Relaxed structures: SrSn0.5Ti0.5O3/AgNbO3 on SrTiO3(001)

Each layer is strained to the substrate's lattice, and an alloy is one ordered cell. In a superlattice, the layers' middles were held while the interfaces relaxed.

A superlattice of the two layers (Ag11Nb11O72Sn6Sr13Ti7), relaxed in r2SCAN:
120
Lattice="5.524 0 0 0 5.524 0 -0.0003 0.0001 48.0597" pbc="T T T"
Nb 0.008 0.052 0.049
O 3.967 1.188 0.042
Ti 2.763 2.827 0.022
O 4.283 3.944 0.021
Ag 0.07 2.783 1.887
Ag 2.808 5.443 1.897
O 0.23 0.013 1.975
O 2.537 2.811 1.953
O 3.886 1.083 3.745
O 4.417 3.865 3.753
Nb 2.93 2.711 3.885
Nb 0.158 0.016 3.997
O 1.125 1.629 4.105
O 1.639 4.378 4.125
Ag 2.802 0.012 5.926
O 3.019 2.695 5.917
Ag 0.036 2.831 5.921
O 5.25 5.458 5.92
O 1.154 1.606 7.698
O 1.608 4.368 7.698
Nb 0 0 7.897
Nb 2.762 2.762 7.897
O 3.916 1.156 8.097
O 4.37 3.918 8.097
O 0.277 0.057 9.871
Ag 0.002 2.713 9.871
O 2.485 2.819 9.871
Ag 2.76 5.475 9.871
O 3.916 1.156 11.646
O 4.37 3.918 11.646
Nb 0 0 11.846
Nb 2.762 2.762 11.846
O 1.154 1.606 12.045
O 1.608 4.368 12.045
Ag 2.764 0.049 13.82
O 3.039 2.705 13.82
Ag 5.522 2.811 13.82
O 5.247 5.467 13.82
O 1.121 1.628 15.564
O 1.64 4.396 15.636
Nb 2.72 2.611 15.809
Nb 0.015 5.381 15.779
O 3.901 1.136 15.957
O 4.39 3.906 16.017
Ag 2.772 5.455 17.747
O 0.236 0.166 17.762
Ag 5.49 2.641 17.775
O 2.499 2.736 17.765
O 4.4 3.896 19.493
O 3.893 1.125 19.695
Nb 5.42 5.485 19.697
Nb 2.648 2.789 19.796
O 1.67 4.436 19.81
O 1.191 1.59 20.042
O 2.98 2.883 21.704
O 5.352 5.345 21.674
Sr 2.681 0.089 21.838
Ag 5.453 2.775 21.871
O 1.222 1.61 23.551
Sn 5.499 0.01 23.739
O 3.882 1.222 23.809
Ti 2.758 2.791 23.797
O 1.603 4.331 23.775
O 4.238 3.969 23.978
O 2.627 2.672 25.735
Sr 2.756 0.001 25.781
O 0.093 0.097 25.817
Sr 0.001 2.756 25.763
O 3.947 4.394 27.719
Ti 0.012 0.007 27.789
O 4.402 1.58 27.786
Sn 2.754 2.756 27.805
O 1.107 3.936 27.798
O 1.586 1.104 27.885
Sr -0.001 2.757 29.821
Sr 2.78 5.507 29.828
O 5.483 5.5 29.78
O 2.782 2.788 29.867
Sn 0 0 31.849
O 3.87 1.174 31.849
O 1.174 1.654 31.849
Ti 2.762 2.762 31.849
O 4.35 3.87 31.849
O 1.654 4.35 31.849
O 2.761 2.762 33.833
O 0 0 33.917
Sr 2.762 0 33.875
Sr 0 2.762 33.875
Ti 0 0 35.902
O 1.588 1.108 35.902
O 4.416 1.588 35.902
Sn 2.762 2.762 35.902
O 1.108 3.936 35.902
O 3.936 4.416 35.901
O -0.001 0 37.886
Sr 2.762 0 37.928
Sr 0 2.762 37.928
O 2.762 2.762 37.97
O 1.17 1.661 39.949
O 1.657 4.357 39.946
Sn 0 0.004 39.961
O 3.87 1.179 39.976
Ti 2.755 2.768 39.961
O 4.348 3.874 39.973
Sr 2.752 0.015 41.994
Sr 0.005 2.779 41.993
O 2.717 2.767 41.953
O 0.047 5.519 42.033
Ti 5.509 0.012 44.025
O 4.414 1.592 43.967
Sn 2.763 2.77 44.027
O 3.938 4.422 43.977
O 1.572 1.126 44.075
O 1.118 3.958 44.083
O 5.402 5.523 46.034
Sr 2.765 0.024 46.055
O 2.89 2.735 46.087
Sr 5.517 2.79 46.053
O 1.497 4.226 47.841
O 1.252 1.484 47.861
